Relaxed structures: Pnma SrSnO3(101) on Pna21 BiInO3(110)

1 cell of SrSnO3(101) on 1 of BiInO3(110), with [010] along [1-10]; the film is strained by +2.9% and +1.5% in the plane and −1.3% along its normal. The learned potential PET-MAD placed the film on the substrate, for up to three pairs of terminations. DFT then relaxed up to 6 Å on each side of the interface, with the rest of the substrate held and the rest of the film rigid, and the same atoms of each slab alone.

The interface (20 Bi, 20 In, 120 O, 20 Sn and 20 Sr atoms), relaxed in r2SCAN+rVV10:
200
Lattice="8.1991 0 0 0 8.3225 0 0 0 53.76" pbc="T T F"
O 3.09 5.416 6.744
Bi 1.261 4.362 6.759
O 2.349 2.658 6.932
Bi 4.95 4.159 7.061
O 7.081 3.834 7.963
O 5.376 6.034 7.963
O 5.213 1.299 8.504
In 3.099 1.834 8.671
O 1.119 5.329 8.748
In 3.251 6.17 8.717
In 7.194 1.912 8.816
O 2.621 8.103 8.762
In 7.242 5.916 8.879
O 3.977 3.887 8.958
O 7.491 7.995 9.324
O 0.988 1.921 9.498
Bi 5.25 0.14 10.481
Bi 1.196 8.311 10.483
O 6.447 1.985 10.849
O 6.73 5.253 10.814
O 3.694 6.002 10.802
O 3.462 1.424 10.859
Bi 4.791 4.104 11.072
Bi 0.742 4.079 11.203
O 0.891 6.053 12.129
O 2.623 3.877 12.319
O 0.854 1.204 12.467
O 6.38 8.034 12.596
In 2.922 1.855 12.873
In 7.024 1.855 12.876
In 2.926 6.017 12.875
In 7.023 6.017 12.872
O 7.666 3.872 13.152
O 4.994 5.366 13.281
O 3.162 8.034 13.533
O 4.948 1.941 13.594
Bi 1.009 8.309 14.685
Bi 5.099 8.309 14.674
O 2.078 1.941 14.901
O 2.394 5.366 14.874
O 7.619 6.102 14.938
O 7.304 1.204 14.965
Bi 0.489 4.148 15.155
Bi 4.598 4.148 15.165
O 4.749 6.102 16.245
O 6.535 3.872 16.307
O 4.703 1.204 16.559
O 2.031 8.034 16.688
In 2.675 1.855 16.968
In 6.772 1.855 16.965
In 2.673 6.017 16.964
In 6.776 6.017 16.967
O 3.317 3.872 17.244
O 0.645 5.366 17.373
O 7.012 8.034 17.625
O 0.599 1.941 17.686
Bi 0.75 8.309 18.766
Bi 4.859 8.309 18.777
O 5.928 1.941 18.993
O 6.244 5.366 18.966
O 3.27 6.102 19.03
O 2.954 1.204 19.057
Bi 4.339 4.148 19.247
Bi 0.249 4.148 19.257
O 0.4 6.102 20.337
O 2.186 3.872 20.399
O 0.354 1.204 20.651
O 5.881 8.034 20.78
In 2.422 1.855 21.057
In 6.525 1.855 21.06
In 2.426 6.017 21.058
In 6.523 6.017 21.056
O 7.167 3.872 21.336
O 4.495 5.366 21.465
O 2.703 8.032 21.705
O 4.461 1.879 21.816
Bi 4.603 8.244 22.792
Bi 0.501 8.294 22.891
O 1.588 1.89 23.077
O 1.822 5.505 23.051
O 7.073 6.089 23.075
O 6.868 1.217 23.232
Bi 4.072 4.144 23.429
Bi 0.051 4.209 23.393
O 4.226 6.06 24.497
O 5.961 3.815 24.625
O 4.244 1.062 24.868
In 6.283 5.969 25.041
O 1.315 8.182 24.967
In 2.311 1.83 25.079
O 2.618 3.846 25.134
In 6.182 1.772 25.169
In 2.094 5.928 25.211
O 0.06 5.397 25.447
O 6.532 7.887 25.804
O 7.235 1.877 26.991
Bi 0.078 8.156 27.046
O 2.346 1.371 27.125
O 2.69 6.493 27.103
Bi 4.11 8.251 27.375
O 4.588 1.82 28.671
O 0.375 6.183 28.813
O 6.609 8.088 28.757
Sn 6.63 2 28.974
Sn 2.454 6.002 29.029
Sn 2.461 2.002 29.051
Sn 6.592 6.033 29.198
O 4.581 6.165 29.246
O 2.753 8.155 29.187
O 2.511 4.002 29.337
O 6.572 4.018 29.405
O 0.448 1.851 29.457
O 6.251 1.682 30.991
O 2.874 1.822 31.043
Sr 0.474 3.992 31.009
O 2.123 6.213 31.03
Sr 0.497 8.178 30.995
Sr 4.527 3.874 31.07
O 6.888 6.442 31.109
Sr 4.52 8.119 31.094
O 4.529 5.92 32.677
O 0.441 1.68 32.767
O 2.248 4.003 32.84
O 6.809 4.011 32.772
Sn 2.503 1.939 33.035
Sn 6.575 1.925 33.012
Sn 2.485 6.067 33.024
Sn 6.575 6.09 33.052
O 2.699 8.169 33.209
O 4.542 2.202 33.287
O 6.366 8.181 33.319
O 0.436 6.277 33.379
Sr 0.43 4.085 34.894
Sr 0.429 8.304 34.928
O 2.167 2.212 35.02
O 6.893 2.21 35.02
O 2.791 5.793 35.016
O 6.267 5.796 35.017
Sr 4.529 3.923 35.144
Sr 4.528 8.025 35.108
O 4.529 1.721 36.68
O 2.22 8.163 36.75
O 0.43 5.767 36.787
O 6.84 8.163 36.753
Sn 2.479 1.922 37.014
Sn 6.579 1.922 37.014
Sn 2.479 6.084 37.014
Sn 6.579 6.085 37.015
O 4.529 6.402 37.24
O 0.43 2.126 37.35
O 2.739 4.005 37.279
O 6.319 4.006 37.276
Sr 0.429 4.143 38.92
Sr 0.43 8.245 38.886
O 2.791 1.632 39.008
O 6.267 1.634 39.008
O 2.167 6.373 39.012
O 6.893 6.371 39.012
Sr 4.528 3.863 39.1
Sr 4.529 8.084 39.136
O 2.22 4.001 40.742
O 6.84 4.001 40.745
O 4.529 5.882 40.672
O 0.43 1.605 40.779
Sn 2.479 1.922 41.006
Sn 6.579 1.923 41.007
Sn 2.479 6.083 41.006
Sn 6.579 6.083 41.006
O 4.529 2.241 41.232
O 0.43 6.287 41.342
O 2.739 8.166 41.27
O 6.319 8.166 41.268
Sr 0.429 4.074 42.839
Sr 0.428 8.297 42.883
O 2.142 2.186 43.003
O 6.916 2.184 43.003
O 2.814 5.81 42.993
O 6.243 5.813 42.993
Sr 4.529 3.926 43.092
Sr 4.528 8.017 43.052
O 4.529 1.709 44.648
O 0.429 5.782 44.679
O 2.218 8.159 44.735
O 6.842 8.159 44.737
Sn 2.458 1.909 45.003
Sn 6.599 1.909 45.003
Sn 2.487 6.081 44.993
Sn 6.57 6.081 44.994
O 2.727 3.994 45.19
O 6.329 3.994 45.189
O 4.528 6.392 45.185
O 0.429 2.125 45.354
Sr 0.431 4.288 46.71
Sr 0.431 8.111 46.704
Sr 4.53 3.663 46.845
Sr 4.529 8.244 46.814
O 2.823 1.725 46.985
O 6.228 1.727 46.985
O 2.148 6.238 46.972
O 6.905 6.237 46.974

The strained slab of Pnma SrSnO3(101) alone (60 O, 20 Sn and 20 Sr atoms), relaxed in r2SCAN+rVV10:
100
Lattice="8.1991 0 0 0 8.3225 0 0 0 32" pbc="T T F"
O 4.502 1.932 6.89
O 0.402 5.928 6.955
O 2.374 8.177 7.132
O 6.63 8.178 7.131
Sn 2.496 1.921 7.206
Sn 6.507 1.922 7.207
Sn 2.429 6.107 7.215
Sn 6.574 6.108 7.215
O 0.402 2.003 7.392
O 2.512 4.016 7.4
O 6.492 4.017 7.4
O 4.502 6.13 7.404
Sr 0.402 4.098 9.033
Sr 0.402 8.219 9.004
Sr 4.502 3.914 9.15
O 2.79 1.739 9.17
O 6.212 1.739 9.17
O 2.12 6.319 9.176
O 6.883 6.319 9.176
Sr 4.501 8.105 9.154
O 4.501 5.929 10.782
O 0.402 1.649 10.885
O 2.203 4.018 10.904
O 6.799 4.018 10.905
Sn 2.458 1.945 11.161
Sn 6.545 1.944 11.161
Sn 2.455 6.092 11.161
Sn 6.547 6.092 11.161
O 4.501 2.232 11.402
O 2.689 8.182 11.388
O 6.313 8.182 11.388
O 0.402 6.289 11.499
Sr 0.402 4.094 13.017
O 2.139 2.222 13.144
O 6.864 2.22 13.144
O 2.763 5.803 13.14
O 6.239 5.806 13.14
Sr 0.401 8.314 13.051
Sr 4.5 8.035 13.232
Sr 4.501 3.932 13.268
O 4.501 1.731 14.803
O 0.402 5.777 14.911
O 2.192 8.172 14.873
O 6.812 8.172 14.877
Sn 2.451 1.932 15.138
Sn 6.551 1.932 15.138
Sn 2.451 6.093 15.138
Sn 6.551 6.094 15.138
O 2.711 4.014 15.402
O 6.291 4.015 15.4
O 4.501 6.412 15.364
O 0.402 2.135 15.473
Sr 0.401 4.152 17.043
Sr 0.402 8.255 17.009
O 2.763 1.641 17.132
O 6.239 1.644 17.132
O 2.139 6.383 17.136
O 6.864 6.38 17.136
Sr 4.5 3.873 17.224
Sr 4.501 8.093 17.259
O 4.501 5.891 18.795
O 0.402 1.615 18.903
O 2.192 4.011 18.865
O 6.812 4.011 18.869
Sn 2.451 1.932 19.13
Sn 6.551 1.932 19.13
Sn 2.451 6.093 19.13
Sn 6.551 6.092 19.13
O 4.501 2.25 19.356
O 2.711 8.175 19.394
O 6.291 8.176 19.392
O 0.402 6.296 19.465
Sr 0.401 4.083 20.963
Sr 0.4 8.306 21.006
O 2.114 2.195 21.127
O 6.888 2.194 21.127
O 2.786 5.819 21.117
O 6.215 5.822 21.117
Sr 4.501 3.936 21.216
Sr 4.5 8.026 21.175
O 4.5 1.718 22.771
O 0.401 5.792 22.803
O 2.19 8.168 22.859
O 6.814 8.168 22.861
Sn 2.43 1.918 23.126
Sn 6.571 1.918 23.126
Sn 2.459 6.09 23.116
Sn 6.542 6.091 23.118
O 2.698 4.003 23.314
O 6.301 4.003 23.313
O 4.5 6.402 23.309
O 0.401 2.135 23.478
Sr 0.403 4.298 24.833
Sr 0.403 8.121 24.827
Sr 4.501 8.254 24.937
Sr 4.502 3.672 24.968
O 2.795 1.735 25.109
O 6.2 1.737 25.108
O 2.12 6.247 25.096
O 6.877 6.246 25.098

The interface (20 Bi, 20 In, 120 O, 20 Sn and 20 Sr atoms), relaxed in r2SCAN+rVV10:
200
Lattice="8.1991 0 0 0 8.3225 0 0 0 53.76" pbc="T T F"
O 7.998 5.926 6.714
O 2.916 5.25 6.784
Bi 0.975 4.319 7.011
Bi 4.972 4.267 7.026
O 6.957 3.767 8.101
O 5.208 6.026 8.095
O 5.197 1.103 8.472
In 3.117 6.223 8.642
O 2.432 8.136 8.562
In 7.249 6.088 8.668
In 3.215 1.72 8.815
In 7.141 1.853 8.839
O 3.892 3.711 8.817
O 1.152 5.233 9.029
O 1.049 1.975 9.392
O 7.469 8.073 9.387
Bi 1.214 0.002 10.493
Bi 5.324 8.304 10.532
O 6.738 5.413 10.713
O 3.674 6.054 10.727
O 6.377 1.946 10.842
O 3.415 1.198 10.885
Bi 4.835 4.208 10.957
Bi 0.738 4.132 11.056
O 0.906 6.073 12.097
O 2.688 3.87 12.161
O 0.854 1.204 12.431
O 6.38 8.034 12.561
In 2.922 1.855 12.838
In 7.024 1.855 12.841
In 2.926 6.017 12.839
In 7.023 6.017 12.837
O 7.666 3.872 13.117
O 4.994 5.366 13.246
O 3.162 8.034 13.497
O 4.948 1.941 13.559
Bi 1.009 8.309 14.65
Bi 5.099 8.309 14.639
O 2.394 5.366 14.839
O 7.304 1.204 14.93
O 2.078 1.941 14.866
O 7.619 6.102 14.903
Bi 0.489 4.148 15.12
Bi 4.598 4.148 15.13
O 4.749 6.102 16.21
O 6.535 3.872 16.272
O 4.703 1.204 16.523
O 2.031 8.034 16.653
In 2.675 1.855 16.933
In 6.772 1.855 16.93
In 2.673 6.017 16.928
In 6.776 6.017 16.931
O 3.317 3.872 17.209
O 0.645 5.366 17.338
O 7.012 8.034 17.589
O 0.599 1.941 17.651
Bi 0.75 8.309 18.731
Bi 4.859 8.309 18.742
O 6.244 5.366 18.931
O 2.954 1.204 19.022
O 5.928 1.941 18.958
O 3.27 6.102 18.995
Bi 0.249 4.148 19.222
Bi 4.339 4.148 19.212
O 0.4 6.102 20.302
O 2.186 3.872 20.364
O 0.354 1.204 20.615
O 5.881 8.034 20.744
In 2.422 1.855 21.022
In 6.525 1.855 21.024
In 2.426 6.017 21.023
In 6.523 6.017 21.02
O 7.167 3.872 21.3
O 4.495 5.366 21.43
O 2.636 8.039 21.703
O 4.44 1.912 21.763
Bi 4.612 0.005 22.823
Bi 0.563 0.034 22.895
O 1.88 5.387 22.965
O 7.151 6.1 23.029
O 6.769 1.192 23.121
O 1.627 1.929 23.075
Bi 0.034 4.158 23.31
Bi 4.124 4.146 23.395
O 6.057 3.894 24.522
O 4.287 6.09 24.505
O 4.239 1.18 24.819
In 2.139 5.928 25.025
In 6.383 5.991 25.005
O 1.665 7.981 24.968
In 6.287 1.888 25.13
In 2.198 1.971 25.155
O 2.78 3.942 25.218
O 0.148 5.415 25.457
O 0.087 1.741 25.706
O 6.404 7.891 25.84
Bi 0.288 8.309 26.889
Bi 4.411 8.287 26.922
O 2.414 1.332 27.152
O 5.552 1.76 27.169
O 8.197 1.355 28.77
O 4.125 5.488 28.836
O 5.824 7.816 28.768
O 2.262 7.745 28.939
Sn 2.099 1.723 29.082
Sn 6.152 1.764 29.088
Sn 2.084 5.755 29.171
Sn 6.131 5.78 29.174
O 8.182 6.003 29.265
O 1.895 3.749 29.417
O 6.324 3.768 29.486
O 4.108 1.717 29.571
Sr 4.107 3.814 31.013
Sr 4.087 7.96 30.968
O 1.704 1.418 31.056
O 6.519 1.367 31.052
O 2.405 6.03 31.126
O 5.861 6.164 31.113
Sr 0.045 7.83 31.1
Sr 0.027 3.61 31.181
O 0.021 5.657 32.725
O 4.119 1.384 32.825
O 2.291 3.721 32.836
O 5.95 3.733 32.804
Sn 6.176 1.646 33.062
Sn 2.063 1.651 33.068
Sn 2.069 5.806 33.09
Sn 6.174 5.822 33.082
O 0.019 1.936 33.313
O 1.848 7.898 33.308
O 4.123 5.978 33.431
O 6.395 7.903 33.354
Sr 4.123 3.806 34.936
Sr 4.122 8.025 34.97
O 2.387 1.931 35.063
O 5.86 1.934 35.063
O 1.761 5.517 35.059
O 6.484 5.514 35.059
Sr 0.023 3.644 35.186
Sr 0.022 7.746 35.151
O 0.023 1.442 36.722
O 4.123 5.488 36.83
O 2.334 7.884 36.795
O 5.913 7.884 36.792
Sn 2.073 1.643 37.057
Sn 6.172 1.643 37.057
Sn 2.073 5.806 37.057
Sn 6.172 5.805 37.057
O 1.813 3.727 37.319
O 6.432 3.726 37.321
O 0.023 6.123 37.282
O 4.123 1.847 37.392
Sr 4.123 7.967 38.928
Sr 4.122 3.864 38.962
O 1.761 1.355 39.051
O 6.484 1.353 39.051
Sr 0.022 3.584 39.143
O 2.387 6.092 39.055
O 5.86 6.094 39.055
Sr 0.023 7.805 39.178
O 0.023 5.603 40.714
O 4.123 1.327 40.822
O 2.334 3.722 40.788
O 5.913 3.722 40.784
Sn 2.073 1.644 41.049
Sn 6.172 1.643 41.049
Sn 2.073 5.804 41.049
Sn 6.172 5.804 41.049
O 0.023 1.962 41.274
O 1.813 7.888 41.311
O 6.432 7.887 41.313
O 4.123 6.008 41.384
Sr 4.122 3.795 42.881
Sr 4.122 8.018 42.925
O 2.41 1.906 43.045
O 5.835 1.907 43.045
O 1.737 5.534 43.036
O 6.507 5.531 43.035
Sr 0.023 3.647 43.135
Sr 0.022 7.738 43.094
O 0.023 1.43 44.69
O 4.122 5.503 44.722
O 2.336 7.88 44.78
O 5.911 7.88 44.777
Sn 2.093 1.63 45.045
Sn 6.152 1.63 45.045
Sn 2.064 5.802 45.036
Sn 6.181 5.802 45.035
O 1.824 3.715 45.231
O 6.42 3.715 45.233
O 0.022 6.114 45.228
O 4.122 1.846 45.396
Sr 4.124 7.833 46.746
Sr 4.124 4.01 46.752
Sr 0.024 3.384 46.887
Sr 0.023 7.965 46.856
O 1.722 1.448 47.027
O 6.516 1.446 47.028
O 2.399 5.958 47.017
O 5.841 5.959 47.014

The interface (20 Bi, 20 In, 120 O, 20 Sn and 20 Sr atoms), relaxed in r2SCAN+rVV10:
200
Lattice="8.1991 0 0 0 8.3225 0 0 0 53.76" pbc="T T F"
Bi 1.804 0.416 6.524
O 8.114 0.907 7.025
O 2.711 2.173 6.996
Bi 5.139 3.819 7.469
O 5.202 5.979 8.233
O 7.079 3.942 8.307
O 5.282 1.857 8.485
O 2.564 8.061 8.495
In 7.414 1.817 8.742
In 3.12 1.898 9.011
In 7.22 5.972 9.004
In 3.18 6.12 9.045
O 3.714 3.993 9.173
O 1.121 5.635 9.457
O 7.459 8 9.668
O 1.075 1.941 9.781
Bi 5.439 0.095 10.776
Bi 1.204 8.309 10.774
O 3.477 1.27 11.044
O 6.498 1.951 11.011
O 6.731 5.35 11.004
O 3.807 6.123 11.069
Bi 0.74 4.209 11.195
Bi 4.824 4.16 11.272
O 2.684 3.883 12.385
O 0.893 6.141 12.366
O 0.854 1.204 12.643
O 6.38 8.034 12.773
In 2.922 1.855 13.05
In 7.023 6.017 13.049
In 7.024 1.855 13.053
In 2.926 6.017 13.052
O 7.666 3.872 13.329
O 4.994 5.366 13.458
O 3.162 8.034 13.709
O 4.948 1.941 13.771
Bi 1.009 8.309 14.862
Bi 5.099 8.309 14.851
O 7.304 1.204 15.142
O 2.078 1.941 15.078
O 2.394 5.366 15.051
O 7.619 6.102 15.115
Bi 0.489 4.148 15.331
Bi 4.598 4.148 15.342
O 4.749 6.102 16.422
O 6.535 3.872 16.484
O 4.703 1.204 16.735
O 2.031 8.034 16.865
In 2.675 1.855 17.145
In 6.772 1.855 17.142
In 2.673 6.017 17.14
In 6.776 6.017 17.143
O 3.317 3.872 17.421
O 0.645 5.366 17.55
O 7.012 8.034 17.801
O 0.599 1.941 17.863
Bi 0.75 8.309 18.943
Bi 4.859 8.309 18.954
O 6.244 5.366 19.143
O 2.954 1.204 19.234
O 5.928 1.941 19.17
O 3.27 6.102 19.207
Bi 0.249 4.148 19.434
Bi 4.339 4.148 19.424
O 0.4 6.102 20.514
O 2.186 3.872 20.576
O 0.354 1.204 20.827
O 5.881 8.034 20.956
In 2.422 1.855 21.234
In 6.525 1.855 21.236
In 2.426 6.017 21.235
In 6.523 6.017 21.233
O 7.167 3.872 21.512
O 4.495 5.366 21.642
O 4.443 1.918 21.931
O 2.65 8.037 21.919
Bi 0.527 0.006 23.024
Bi 4.598 0.043 23.056
O 1.959 5.359 23.242
O 6.834 1.217 23.277
O 1.557 1.928 23.252
O 7.025 6.098 23.273
Bi 4.154 4.16 23.556
Bi 0.013 4.289 23.622
O 4.277 6.024 24.699
O 4.263 1.423 24.83
O 6.033 3.866 24.889
O 1.616 8.127 25.134
In 6.347 1.828 25.244
In 2.215 1.864 25.254
In 2.204 6.056 25.328
In 6.32 6.093 25.365
O 0.185 5.574 25.52
O 2.801 3.826 25.669
O 6.641 8.146 25.797
O 0.174 1.866 26.293
Bi 0.151 8.165 27.029
O 5.874 5.778 27.387
O 2.84 6.063 27.351
Bi 4.13 4.321 27.45
O 4.413 2.051 28.85
O 6.805 0.119 28.922
O 2.075 0.101 29.119
O 0.278 6.14 29.203
Sn 6.4 6.226 29.244
O 2.63 4.106 29.317
Sn 2.336 6.367 29.258
Sn 2.383 2.059 29.401
Sn 6.442 2.086 29.388
O 0.335 2.256 29.689
O 6.299 4.095 29.665
O 4.37 6.302 29.759
Sr 0.257 0.017 31.129
Sr 0.28 4.37 31.129
O 6.107 1.678 31.308
O 2.8 1.868 31.325
O 2.035 6.481 31.278
O 6.685 6.559 31.264
Sr 4.39 4.114 31.364
Sr 4.384 8.163 31.45
O 0.301 1.765 33.031
O 2.095 4.156 32.999
O 6.678 4.151 32.977
O 4.385 6.053 32.992
Sn 2.35 2.082 33.284
Sn 6.442 2.067 33.277
Sn 2.332 6.228 33.279
Sn 6.439 6.233 33.274
O 2.581 8.311 33.518
O 4.402 2.36 33.555
O 0.286 6.41 33.595
O 6.209 8.305 33.566
Sr 0.292 4.23 35.139
Sr 0.291 0.127 35.173
O 2.029 2.358 35.266
O 6.754 2.356 35.266
O 2.653 5.939 35.262
O 6.129 5.942 35.262
Sr 4.391 4.068 35.389
Sr 4.39 8.171 35.354
O 4.391 1.867 36.925
O 0.292 5.913 37.033
O 2.082 8.308 36.995
O 6.702 8.309 36.999
Sn 2.341 2.068 37.26
Sn 6.441 2.068 37.26
Sn 2.341 6.229 37.26
Sn 6.44 6.23 37.26
O 2.601 4.151 37.524
O 6.181 4.151 37.522
O 4.391 6.548 37.486
O 0.291 2.271 37.595
Sr 0.292 0.069 39.131
Sr 0.291 4.288 39.165
O 2.653 1.777 39.254
O 6.129 1.78 39.254
Sr 4.39 4.009 39.346
O 2.029 6.519 39.258
O 6.754 6.517 39.258
Sr 4.391 8.229 39.382
O 4.391 6.027 40.917
O 0.292 1.751 41.025
O 2.082 4.147 40.987
O 6.702 4.147 40.991
Sn 2.341 2.068 41.252
Sn 6.44 2.068 41.252
Sn 2.341 6.229 41.252
Sn 6.441 6.228 41.252
O 4.391 2.386 41.478
O 2.601 8.311 41.516
O 6.181 8.312 41.514
O 0.291 6.432 41.587
Sr 0.29 0.12 43.128
Sr 0.291 4.219 43.085
O 2.003 2.331 43.248
O 6.777 2.33 43.249
O 2.676 5.956 43.239
O 6.105 5.958 43.239
Sr 4.39 4.072 43.338
Sr 4.39 8.162 43.297
O 4.39 1.854 44.893
O 0.291 5.928 44.925
O 2.08 8.304 44.981
O 6.704 8.305 44.983
Sn 2.32 2.054 45.248
Sn 6.46 2.054 45.248
Sn 2.349 6.226 45.238
Sn 6.431 6.227 45.24
O 2.588 4.139 45.436
O 6.191 4.139 45.435
O 4.39 6.538 45.431
O 0.29 2.271 45.599
Sr 0.292 8.257 46.949
Sr 0.292 4.434 46.955
Sr 4.39 0.067 47.059
Sr 4.391 3.808 47.09
O 2.685 1.871 47.231
O 6.09 1.873 47.23
O 2.01 6.383 47.218
O 6.766 6.382 47.22
